Relaxed structures from a DFT study of Cl substituting for Al at the coincidence interface of RuAl(110) with Ti(0001)

They can include metastable forms and reference structures, such as a clean host or a free molecule. Learned potentials proposed many of the starting structures, and made any amorphous part.

A periodic cell (Al59ClRu60Ti72), relaxed in r2SCAN with the first 38 atoms held:
192
Lattice="8.9482 4.2182 0 -2.9827 12.6547 0 -0.1492 -0.9537 22.2344" pbc="T T T"
Ti 2.856 1.254 19.24
Ti 2.778 13.701 19.25
Ti -0.05 1.439 19.283
Ti -1.22 3.969 19.327
Ti 4.975 8.47 19.323
Ti 6.72 10.925 19.283
Ti 3.974 11.203 19.319
Ti 5.659 13.474 19.33
Ti 6.041 5.853 19.366
Ti 3.259 6.085 19.406
Ti 0.498 6.358 19.377
Ti 2.273 8.807 19.404
Ti -0.477 9.043 19.405
Ti 7.348 3.346 19.546
Ti 4.458 3.516 19.536
Ti 1.592 3.727 19.467
Ti 1.17 11.446 19.471
Ti -1.696 11.624 19.53
Ru 5.856 7.551 21.419
Ru 5.816 11.782 21.43
Ru -0.094 3.385 21.458
Ru 2.894 3.369 21.535
Ru -0.136 7.584 21.454
Ru 2.866 7.565 21.456
Ru -0.166 11.747 21.544
Ru 2.815 11.728 21.479
Ru -0.139 -0.886 21.566
Ru 5.859 3.344 21.566
Al 1.38 1.241 21.705
Al 4.337 1.221 21.696
Al -1.605 5.46 21.748
Al 4.301 13.88 21.736
Al 4.407 5.44 21.793
Al 7.379 5.45 21.752
Al 1.424 5.458 21.792
Al -1.681 9.682 21.786
Al 1.304 9.677 21.804
Al 4.324 9.673 21.759
Ru 0.037 2.191 1.52
Ru 3.006 2.183 1.503
Al 1.524 4.295 1.512
Al 4.509 4.289 1.539
Al 7.477 4.29 1.54
Ru 0.026 6.4 1.541
Ru 6.011 6.407 1.548
Al -1.484 8.505 1.496
Al 1.514 8.509 1.503
Al 4.507 8.512 1.494
Al 7.494 8.515 1.492
Ru 5.99 10.616 1.533
Al -1.479 12.728 1.536
Al 1.506 12.723 1.511
Al 4.484 12.721 1.494
Ru 2.99 14.826 1.512
Ru 5.962 14.826 1.538
Ru 3.024 6.401 1.562
Ru 0.001 10.613 1.56
Ru 3.003 10.615 1.551
Ru 0.013 0.065 3.626
Al 1.519 2.175 3.641
Al 4.498 2.176 3.638
Ru 0.031 4.287 3.62
Ru 3.009 4.285 3.627
Ru 5.995 4.285 3.639
Ru 0.019 8.502 3.613
Ru 3.011 8.502 3.614
Ru 5.997 8.508 3.61
Ru 0.024 12.718 3.618
Ru 3.001 12.716 3.618
Ru 5.983 12.718 3.615
Al -1.464 6.394 3.669
Al 1.516 6.396 3.671
Al 4.511 6.396 3.673
Al 7.492 6.398 3.659
Al -1.483 10.61 3.664
Al 1.514 10.607 3.667
Al 4.5 10.61 3.669
Al 4.483 14.826 3.653
Ru 3.012 2.176 5.737
Al 1.53 4.289 5.73
Al 4.497 4.289 5.731
Al -1.464 8.499 5.722
Al 1.509 8.502 5.719
Al 4.51 8.506 5.716
Al 7.492 8.507 5.719
Al -1.484 12.718 5.698
Al 1.504 12.72 5.723
Al 4.491 12.717 5.716
Ru 0.028 2.177 5.752
Al 7.502 4.284 5.767
Ru 0.031 6.392 5.781
Ru 3.011 6.4 5.772
Ru 6.001 6.393 5.766
Ru 0.024 10.609 5.758
Ru 3.003 10.608 5.772
Ru 5.994 10.618 5.777
Ru 3.004 14.835 5.755
Ru 5.981 14.824 5.756
Al 1.539 2.189 7.816
Al 4.479 2.164 7.839
Ru 3.004 8.503 7.835
Ru 6.013 8.497 7.835
Al -1.466 10.576 7.842
Ru -0.021 12.713 7.806
Ru 2.995 12.717 7.83
Ru 5.978 12.723 7.846
Ru 0.072 0.051 7.887
Ru 0.05 4.269 7.853
Ru 3.028 4.298 7.875
Ru 5.972 4.281 7.865
Al -1.454 6.385 7.89
Al 1.526 6.389 7.898
Al 4.504 6.402 7.874
Al 7.5 6.37 7.855
Ru 0.024 8.492 7.863
Al 1.505 10.609 7.881
Al 4.502 10.604 7.882
Al 4.492 14.84 7.853
Al 4.537 8.498 9.819
Al 7.568 8.458 9.836
Al 1.435 12.715 9.807
Al 4.465 12.727 9.833
Al 1.553 4.281 9.887
Al 4.501 4.282 9.93
Al 7.352 4.266 9.912
Al -1.521 8.472 9.862
Al 1.533 8.503 9.873
Ru 0.084 2.093 10.043
Ru 2.984 2.201 10.054
Ru 6.02 6.44 10.079
Ru 2.96 14.781 10.058
Ru 5.989 14.853 10.079
Ru 0.039 6.372 10.195
Ru 3.042 6.439 10.166
Ru -0.001 10.546 10.154
Ru 3.003 10.629 10.165
Ru 5.992 10.568 10.161
Cl -1.771 12.668 10.599
Ti 4.399 2.039 12.061
Ti 7.564 6.587 12.061
Ti 4.283 14.501 12.12
Ti 1.527 2.298 12.197
Ti 4.707 6.779 12.182
Ti 6.37 9.168 12.198
Ti 3.624 9.422 12.228
Ti 2.653 12.153 12.191
Ti 0.226 4.751 12.28
Ti 1.914 7.043 12.336
Ti -0.82 7.322 12.312
Ti 0.923 9.821 12.268
Ti -1.84 10 12.273
Ti 5.395 11.845 12.251
Ti -0.14 12.393 12.303
Ti 5.991 4.293 12.399
Ti 3.077 4.545 12.354
Ti -0.174 -0.112 12.457
Ti 2.889 1.313 14.52
Ti 0.04 1.544 14.544
Ti 5.542 13.474 14.515
Ti 2.736 13.722 14.487
Ti 4.498 3.605 14.637
Ti 1.674 3.848 14.637
Ti -1.152 4.036 14.569
Ti 6.187 5.952 14.556
Ti 3.371 6.163 14.622
Ti 5.001 8.481 14.58
Ti 2.202 8.726 14.622
Ti -0.589 8.971 14.583
Ti 6.678 10.829 14.587
Ti 3.873 11.092 14.561
Ti 1.092 11.367 14.598
Ti -1.696 11.592 14.618
Ti 7.343 3.359 14.697
Ti 0.538 6.373 14.651
Ti 4.339 1.971 16.975
Ti 1.467 2.194 17.004
Ti 7.582 6.618 16.989
Ti 4.8 6.872 17.022
Ti -0.789 7.399 17.023
Ti 6.472 9.26 17.014
Ti 3.676 9.512 16.999
Ti 0.882 9.748 17.032
Ti -1.924 9.959 17.03
Ti 5.332 11.855 16.976
Ti 2.509 12.06 17.01
Ti 4.202 14.386 17.005
Ti -0.131 -0.181 17.097
Ti 5.963 4.265 17.121
Ti 3.142 4.502 17.125
Ti 0.33 4.768 17.084
Ti 2.006 7.137 17.069
Ti -0.295 12.263 17.063

A periodic cell (Al59ClRu60Ti72), relaxed in r2SCAN with the first 38 atoms held:
192
Lattice="8.9482 4.2182 0 -2.9827 12.6547 0 -0.1492 -0.9537 22.2344" pbc="T T T"
Ti 2.856 1.254 19.24
Ti 2.778 13.701 19.25
Ti -0.05 1.439 19.283
Ti -1.22 3.969 19.327
Ti 4.975 8.47 19.323
Ti 6.72 10.925 19.283
Ti 3.974 11.203 19.319
Ti 5.659 13.474 19.33
Ti 6.041 5.853 19.366
Ti 3.259 6.085 19.406
Ti 0.498 6.358 19.377
Ti 2.273 8.807 19.404
Ti -0.477 9.043 19.405
Ti 7.348 3.346 19.546
Ti 4.458 3.516 19.536
Ti 1.592 3.727 19.467
Ti 1.17 11.446 19.471
Ti -1.696 11.624 19.53
Ru 5.856 7.551 21.419
Ru 5.816 11.782 21.43
Ru -0.094 3.385 21.458
Ru 2.894 3.369 21.535
Ru -0.136 7.584 21.454
Ru 2.866 7.565 21.456
Ru -0.166 11.747 21.544
Ru 2.815 11.728 21.479
Ru -0.139 -0.886 21.566
Ru 5.859 3.344 21.566
Al 1.38 1.241 21.705
Al 4.337 1.221 21.696
Al -1.605 5.46 21.748
Al 4.301 13.88 21.736
Al 4.407 5.44 21.793
Al 7.379 5.45 21.752
Al 1.424 5.458 21.792
Al -1.681 9.682 21.786
Al 1.304 9.677 21.804
Al 4.324 9.673 21.759
Ru 0.039 2.196 1.519
Ru 3.005 2.185 1.504
Al 1.523 4.3 1.508
Al 4.507 4.292 1.533
Al 7.482 4.294 1.54
Ru 0.026 6.406 1.538
Ru 6.013 6.412 1.545
Al -1.482 8.51 1.495
Al 1.513 8.514 1.503
Al 4.508 8.517 1.493
Al 7.496 8.52 1.493
Ru 5.989 10.621 1.532
Al -1.481 12.732 1.54
Al 1.505 12.727 1.514
Al 4.483 12.726 1.492
Ru 2.991 14.831 1.513
Ru 5.963 14.832 1.54
Ru 3.025 6.407 1.557
Ru 0.001 10.618 1.563
Ru 3.002 10.621 1.552
Ru 0.016 0.075 3.634
Al 1.52 2.186 3.645
Al 4.495 2.186 3.642
Ru 0.035 4.3 3.619
Ru 3.007 4.296 3.62
Ru 5.995 4.295 3.627
Ru 0.02 8.513 3.614
Ru 3.011 8.515 3.614
Ru 5.998 8.518 3.611
Ru 0.021 12.731 3.624
Ru 3.003 12.729 3.617
Ru 5.983 12.728 3.61
Al -1.464 6.405 3.665
Al 1.515 6.409 3.661
Al 4.51 6.407 3.661
Al 7.499 6.409 3.651
Al -1.482 10.621 3.671
Al 1.51 10.62 3.674
Al 4.5 10.621 3.67
Al 4.485 14.838 3.657
Ru 3.009 2.19 5.748
Al 1.545 4.3 5.74
Al 4.504 4.3 5.71
Ru 6.005 6.412 5.743
Al -1.474 8.518 5.718
Al 1.521 8.521 5.72
Al 4.51 8.523 5.719
Al 7.494 8.524 5.714
Al -1.475 12.734 5.721
Al 1.505 12.731 5.714
Al 4.498 12.734 5.715
Ru 0.028 2.193 5.755
Al 7.46 4.296 5.756
Ru 0.035 6.412 5.771
Ru 3.009 6.411 5.751
Ru 0.018 10.621 5.774
Ru 3.007 10.625 5.776
Ru 5.997 10.627 5.775
Ru 3.001 14.843 5.756
Ru 5.981 14.845 5.765
Al 1.524 2.199 7.833
Ru 0.051 4.307 7.833
Al 4.519 6.434 7.814
Al 7.484 6.393 7.842
Ru 0.022 8.518 7.844
Ru 3.015 8.518 7.844
Ru 6.026 8.519 7.841
Ru 0 12.717 7.838
Ru 2.989 12.727 7.821
Ru 5.981 12.736 7.847
Ru 0.024 0.074 7.856
Al 4.484 2.174 7.854
Ru 3.072 4.3 7.87
Ru 5.947 4.292 7.883
Al -1.451 6.415 7.888
Al 1.539 6.404 7.877
Al -1.48 10.614 7.886
Al 1.512 10.619 7.89
Al 4.505 10.619 7.883
Al 4.49 14.848 7.861
Al 1.543 8.533 9.847
Al 4.562 8.517 9.845
Al 7.559 8.526 9.837
Al 1.463 12.73 9.827
Al 4.426 12.751 9.826
Al 1.546 4.296 9.867
Al 7.5 4.28 9.894
Al -1.48 8.506 9.865
Al -1.509 12.742 9.871
Ru 0.026 2.206 10.045
Ru 2.979 2.15 10.045
Ru 6.029 6.449 10.042
Ru 3.05 6.46 10.063
Ru 2.969 14.816 10.059
Ru 5.975 14.797 10.146
Ru 0.07 6.427 10.166
Ru 0.007 10.63 10.2
Ru 3.011 10.63 10.168
Ru 5.998 10.616 10.165
Cl 4.53 4.788 10.769
Ti 4.389 1.977 12.066
Ti 1.502 2.207 12.062
Ti 7.564 6.584 12.079
Ti 4.284 14.504 12.108
Ti 1.909 6.986 12.236
Ti 6.349 9.175 12.216
Ti 3.624 9.441 12.238
Ti 5.388 11.868 12.239
Ti 2.621 12.121 12.217
Ti -0.157 12.338 12.246
Ti -0.047 -0.103 12.337
Ti 0.211 4.719 12.284
Ti 4.716 6.852 12.331
Ti -0.839 7.286 12.323
Ti 0.909 9.724 12.296
Ti -1.843 10.022 12.289
Ti 6.076 4.282 12.448
Ti 3.003 4.463 12.471
Ti 2.882 1.297 14.49
Ti 0.04 1.511 14.526
Ti 5.542 13.451 14.538
Ti 2.74 13.714 14.489
Ti 4.527 3.577 14.64
Ti -1.177 4.031 14.575
Ti 6.178 5.937 14.584
Ti 3.334 6.139 14.639
Ti 0.545 6.35 14.617
Ti 4.996 8.493 14.625
Ti 2.205 8.675 14.595
Ti -0.592 8.952 14.596
Ti 6.669 10.822 14.59
Ti 3.865 11.089 14.573
Ti 1.09 11.332 14.597
Ti -1.695 11.593 14.636
Ti 7.412 3.354 14.666
Ti 1.63 3.788 14.669
Ti 4.33 1.961 16.977
Ti 1.469 2.168 16.991
Ti 7.59 6.619 16.986
Ti 4.795 6.861 17.04
Ti -0.788 7.39 17.023
Ti 6.474 9.256 17.028
Ti 3.666 9.509 17.008
Ti 0.885 9.742 17.035
Ti -1.92 9.953 17.037
Ti 5.332 11.846 16.977
Ti 2.512 12.061 17.013
Ti 4.201 14.387 16.997
Ti -0.134 -0.19 17.101
Ti 5.976 4.255 17.121
Ti 3.147 4.496 17.129
Ti 0.331 4.762 17.082
Ti 2.005 7.13 17.055
Ti -0.291 12.256 17.061

A periodic cell (Al59ClRu60Ti72), relaxed in r2SCAN with the first 38 atoms held:
192
Lattice="8.9482 4.2182 0 -2.9827 12.6547 0 -0.1492 -0.9537 22.2344" pbc="T T T"
Ti 2.856 1.254 19.24
Ti 2.778 13.701 19.25
Ti -0.05 1.439 19.283
Ti -1.22 3.969 19.327
Ti 4.975 8.47 19.323
Ti 6.72 10.925 19.283
Ti 3.974 11.203 19.319
Ti 5.659 13.474 19.33
Ti 6.041 5.853 19.366
Ti 3.259 6.085 19.406
Ti 0.498 6.358 19.377
Ti 2.273 8.807 19.404
Ti -0.477 9.043 19.405
Ti 7.348 3.346 19.546
Ti 4.458 3.516 19.536
Ti 1.592 3.727 19.467
Ti 1.17 11.446 19.471
Ti -1.696 11.624 19.53
Ru 5.856 7.551 21.419
Ru 5.816 11.782 21.43
Ru -0.094 3.385 21.458
Ru 2.894 3.369 21.535
Ru -0.136 7.584 21.454
Ru 2.866 7.565 21.456
Ru -0.166 11.747 21.544
Ru 2.815 11.728 21.479
Ru -0.139 -0.886 21.566
Ru 5.859 3.344 21.566
Al 1.38 1.241 21.705
Al 4.337 1.221 21.696
Al -1.605 5.46 21.748
Al 4.301 13.88 21.736
Al 4.407 5.44 21.793
Al 7.379 5.45 21.752
Al 1.424 5.458 21.792
Al -1.681 9.682 21.786
Al 1.304 9.677 21.804
Al 4.324 9.673 21.759
Ru 0.039 2.196 1.519
Ru 3.008 2.186 1.503
Al 1.528 4.299 1.515
Al 4.504 4.292 1.532
Al 7.48 4.293 1.541
Ru 0.027 6.404 1.54
Ru 6.012 6.411 1.545
Al -1.482 8.509 1.495
Al 1.513 8.513 1.502
Al 4.508 8.516 1.494
Al 7.495 8.519 1.49
Ru 5.99 10.62 1.533
Al -1.476 12.732 1.533
Al 1.504 12.726 1.516
Al 4.484 12.724 1.491
Ru 2.99 14.829 1.515
Ru 5.963 14.831 1.539
Ru 3.024 6.406 1.559
Ru 0.002 10.618 1.562
Ru 3.002 10.619 1.552
Ru 0.025 0.074 3.623
Al 1.528 2.186 3.639
Al 4.493 2.181 3.646
Ru 0.031 4.296 3.618
Ru 3.016 4.295 3.632
Ru 5.985 4.291 3.626
Ru 0.021 8.509 3.611
Ru 3.011 8.515 3.613
Ru 6 8.516 3.612
Ru 0.017 12.725 3.626
Ru 3.005 12.728 3.617
Ru 5.984 12.727 3.612
Al -1.462 6.404 3.668
Al 1.52 6.404 3.67
Al 4.507 6.407 3.665
Al 7.493 6.404 3.651
Al -1.482 10.617 3.671
Al 1.51 10.619 3.673
Al 4.502 10.619 3.669
Al 4.488 14.837 3.655
Ru 0.039 2.189 5.737
Al 1.526 4.302 5.726
Al 7.476 4.295 5.707
Ru 5.992 6.409 5.747
Al -1.467 8.514 5.717
Al 1.513 8.517 5.715
Al 4.511 8.52 5.715
Al 7.5 8.52 5.722
Al -1.489 12.727 5.736
Al 1.51 12.731 5.708
Al 4.498 12.728 5.715
Ru 3.007 2.191 5.754
Al 4.525 4.295 5.757
Ru 0.035 6.408 5.777
Ru 3.018 6.408 5.77
Ru 0.017 10.621 5.772
Ru 3.007 10.621 5.772
Ru 5.998 10.624 5.775
Ru 3.007 14.839 5.756
Ru 5.983 14.837 5.767
Ru -0.022 0.063 7.849
Al 1.506 2.174 7.838
Al 4.498 2.198 7.841
Al 7.502 6.423 7.8
Ru 3.011 8.513 7.829
Ru 6.012 8.51 7.836
Ru 0.017 12.729 7.827
Ru 2.991 12.718 7.823
Ru 5.99 12.721 7.84
Ru 0.063 4.299 7.861
Ru 3.02 4.304 7.856
Ru 6.046 4.287 7.886
Al -1.449 6.396 7.889
Al 1.531 6.413 7.893
Al 4.52 6.395 7.867
Ru 0.02 8.515 7.856
Al -1.476 10.622 7.883
Al 1.508 10.612 7.886
Al 4.507 10.614 7.881
Al 4.491 14.82 7.881
Al 4.557 8.517 9.812
Al -1.49 12.712 9.839
Al 1.463 12.748 9.825
Al 4.446 12.703 9.825
Al 1.57 4.31 9.888
Al 4.48 4.286 9.898
Al -1.489 8.514 9.868
Al 1.536 8.51 9.861
Al 7.548 8.497 9.855
Ru 0.024 2.188 10.037
Ru 2.967 2.183 10.042
Ru 6.03 6.427 10.039
Ru 3.059 6.468 10.131
Ru 2.962 14.772 10.071
Ru 5.971 14.768 10.137
Ru 0.048 6.403 10.191
Ru 0.032 10.632 10.194
Ru 2.998 10.615 10.161
Ru 6.009 10.598 10.169
Cl 7.46 4.721 10.721
Ti 4.4 2.05 12.056
Ti 1.508 2.214 12.067
Ti 4.711 6.766 12.119
Ti 4.278 14.449 12.133
Ti 6.365 9.187 12.221
Ti 3.612 9.402 12.218
Ti -1.847 10.045 12.242
Ti 5.381 11.85 12.247
Ti 2.623 12.114 12.207
Ti -0.16 12.358 12.246
Ti 0.21 4.758 12.28
Ti 7.583 6.695 12.328
Ti 1.907 7.013 12.303
Ti -0.837 7.302 12.339
Ti 0.917 9.742 12.308
Ti 0.016 -0.11 12.395
Ti 5.921 4.288 12.438
Ti 3.102 4.503 12.364
Ti 2.885 1.293 14.498
Ti 5.548 13.459 14.53
Ti 2.73 13.712 14.486
Ti 0.064 1.508 14.556
Ti 7.383 3.369 14.621
Ti 1.649 3.805 14.598
Ti -1.145 4.083 14.634
Ti 6.144 5.937 14.592
Ti 3.358 6.151 14.6
Ti 0.558 6.367 14.645
Ti 5.006 8.454 14.564
Ti 2.206 8.698 14.622
Ti -0.599 8.967 14.596
Ti 6.658 10.833 14.61
Ti 3.871 11.071 14.553
Ti 1.089 11.348 14.61
Ti -1.696 11.576 14.649
Ti 4.502 3.577 14.67
Ti 4.332 1.953 16.976
Ti 1.476 2.19 16.989
Ti 7.581 6.619 17.016
Ti 4.793 6.868 17.016
Ti -0.787 7.387 17.021
Ti 6.461 9.258 17.028
Ti 3.677 9.514 16.997
Ti 0.882 9.744 17.038
Ti -1.92 9.948 17.032
Ti 5.325 11.86 16.981
Ti 2.514 12.058 17.01
Ti 4.201 14.401 16.998
Ti -0.136 -0.188 17.095
Ti 5.976 4.26 17.116
Ti 3.141 4.501 17.117
Ti 0.342 4.767 17.086
Ti 2.008 7.137 17.071
Ti -0.299 12.261 17.062

A periodic cell (Al59ClRu60Ti72), relaxed in r2SCAN with the first 38 atoms held:
192
Lattice="8.9482 4.2182 0 -2.9827 12.6547 0 -0.1492 -0.9537 22.2344" pbc="T T T"
Ti 2.856 1.254 19.24
Ti 2.778 13.701 19.25
Ti -0.05 1.439 19.283
Ti -1.22 3.969 19.327
Ti 4.975 8.47 19.323
Ti 6.72 10.925 19.283
Ti 3.974 11.203 19.319
Ti 5.659 13.474 19.33
Ti 6.041 5.853 19.366
Ti 3.259 6.085 19.406
Ti 0.498 6.358 19.377
Ti 2.273 8.807 19.404
Ti -0.477 9.043 19.405
Ti 7.348 3.346 19.546
Ti 4.458 3.516 19.536
Ti 1.592 3.727 19.467
Ti 1.17 11.446 19.471
Ti -1.696 11.624 19.53
Ru 5.856 7.551 21.419
Ru 5.816 11.782 21.43
Ru -0.094 3.385 21.458
Ru 2.894 3.369 21.535
Ru -0.136 7.584 21.454
Ru 2.866 7.565 21.456
Ru -0.166 11.747 21.544
Ru 2.815 11.728 21.479
Ru -0.139 -0.886 21.566
Ru 5.859 3.344 21.566
Al 1.38 1.241 21.705
Al 4.337 1.221 21.696
Al -1.605 5.46 21.748
Al 4.301 13.88 21.736
Al 4.407 5.44 21.793
Al 7.379 5.45 21.752
Al 1.424 5.458 21.792
Al -1.681 9.682 21.786
Al 1.304 9.677 21.804
Al 4.324 9.673 21.759
Ru 0.036 2.186 1.523
Ru 3.004 2.176 1.504
Al 1.525 4.29 1.513
Al 4.504 4.284 1.538
Ru 0.025 6.394 1.54
Al -1.484 8.501 1.498
Al 1.509 8.505 1.503
Al 4.506 8.508 1.493
Al 7.492 8.51 1.491
Ru 5.989 10.612 1.531
Al -1.483 12.724 1.538
Al 1.501 12.719 1.517
Al 4.481 12.717 1.492
Ru 2.989 14.823 1.515
Ru 5.961 14.822 1.539
Al 7.482 4.285 1.552
Ru 3.023 6.397 1.562
Ru 6.011 6.401 1.55
Ru -0.002 10.61 1.56
Ru 2.999 10.611 1.55
Ru 0.026 0.058 3.646
Al 1.519 2.17 3.65
Al 4.484 2.164 3.643
Ru 0.028 4.279 3.616
Ru 3.008 4.276 3.633
Ru 5.986 4.274 3.637
Ru 0.017 8.495 3.617
Ru 3.005 8.498 3.612
Ru 5.995 8.497 3.61
Ru 0.008 12.709 3.629
Ru 2.999 12.71 3.617
Ru 5.977 12.708 3.613
Al -1.466 6.387 3.664
Al 1.515 6.387 3.671
Al 4.504 6.388 3.674
Al 7.492 6.385 3.664
Al -1.487 10.599 3.668
Al 1.503 10.602 3.667
Al 4.499 10.601 3.661
Al 4.489 14.821 3.652
Al 1.521 4.274 5.731
Al 4.5 4.276 5.747
Al 7.469 4.274 5.741
Al -1.478 8.489 5.718
Al 1.512 8.49 5.721
Al 4.494 8.492 5.711
Al 7.495 8.492 5.715
Al 1.485 12.705 5.706
Al 4.49 12.709 5.723
Ru 3.002 14.816 5.74
Ru 0.031 2.157 5.763
Ru 3 2.162 5.758
Ru 0.026 6.388 5.776
Ru 3.007 6.38 5.777
Ru 5.989 6.387 5.765
Ru 0.011 10.595 5.767
Ru 3.006 10.601 5.757
Ru 5.989 10.599 5.767
Al -1.447 12.706 5.783
Ru 5.982 14.823 5.767
Al 4.506 2.186 7.816
Ru 0.043 4.267 7.848
Ru 3.007 8.475 7.845
Ru 5.994 8.487 7.819
Al 1.518 10.551 7.842
Ru 2.961 12.701 7.791
Ru 5.982 12.7 7.842
Ru -0.008 0.038 7.872
Al 1.52 2.133 7.853
Ru 3.012 4.26 7.881
Ru 5.993 4.278 7.89
Al -1.461 6.37 7.885
Al 1.52 6.372 7.893
Al 4.499 6.37 7.883
Al 7.481 6.38 7.855
Ru 0.007 8.484 7.856
Al -1.479 10.603 7.87
Al 4.493 10.594 7.868
Ru 0.088 12.694 7.936
Al 4.469 14.799 7.852
Al 4.548 8.48 9.833
Al 7.516 8.472 9.822
Al 4.4 12.685 9.79
Al 7.443 4.238 9.949
Al 1.568 4.252 9.878
Al 4.497 4.279 9.927
Al 1.489 8.445 9.851
Al -1.483 8.475 9.868
Al -1.664 12.669 9.924
Ru 3.01 2.109 10.05
Ru 0.021 2.184 10.059
Ru 6.015 6.414 10.109
Ru 2.991 10.518 10.15
Ru 0.025 10.613 10.088
Ru 5.924 14.727 10.095
Ru 2.941 14.814 10.056
Ru 0.024 6.335 10.193
Ru 3.03 6.411 10.17
Ru 5.989 10.585 10.159
Cl 1.063 12.692 10.497
Ti 1.484 2.237 12.065
Ti 7.562 6.605 12.113
Ti 4.297 14.526 12.072
Ti 4.404 2.135 12.214
Ti 4.714 6.817 12.211
Ti 6.39 9.196 12.209
Ti 3.672 9.528 12.226
Ti -1.817 10.102 12.21
Ti 5.455 11.941 12.197
Ti 2.697 12.193 12.158
Ti 0.229 4.763 12.258
Ti 1.943 7.063 12.326
Ti -0.79 7.335 12.328
Ti 0.943 9.788 12.262
Ti -0.067 -0.08 12.405
Ti 5.973 4.339 12.387
Ti 3.091 4.547 12.357
Ti -0.28 12.395 12.406
Ti 2.872 1.353 14.533
Ti 0.064 1.555 14.539
Ti 3.893 11.15 14.526
Ti 5.574 13.51 14.507
Ti 2.756 13.738 14.479
Ti 7.353 3.394 14.641
Ti 1.677 3.844 14.608
Ti -1.137 4.071 14.579
Ti 6.192 5.976 14.576
Ti 3.367 6.18 14.633
Ti 0.559 6.389 14.644
Ti 5.015 8.502 14.597
Ti 2.208 8.738 14.597
Ti -0.585 9.02 14.563
Ti 6.675 10.857 14.584
Ti 1.137 11.386 14.551
Ti 4.525 3.649 14.671
Ti -1.72 11.592 14.684
Ti 4.341 1.981 16.994
Ti 1.467 2.198 16.994
Ti 7.587 6.634 16.994
Ti 4.799 6.876 17.028
Ti -0.785 7.407 17.015
Ti 6.475 9.268 17.015
Ti 3.677 9.525 16.991
Ti 0.879 9.762 17.025
Ti -1.923 9.95 17.035
Ti 5.327 11.863 16.97
Ti 2.512 12.068 17.001
Ti 4.207 14.404 16.986
Ti -0.139 -0.174 17.099
Ti 5.974 4.272 17.125
Ti 3.139 4.51 17.123
Ti 0.337 4.777 17.075
Ti 2.009 7.152 17.07
Ti -0.287 12.266 17.068
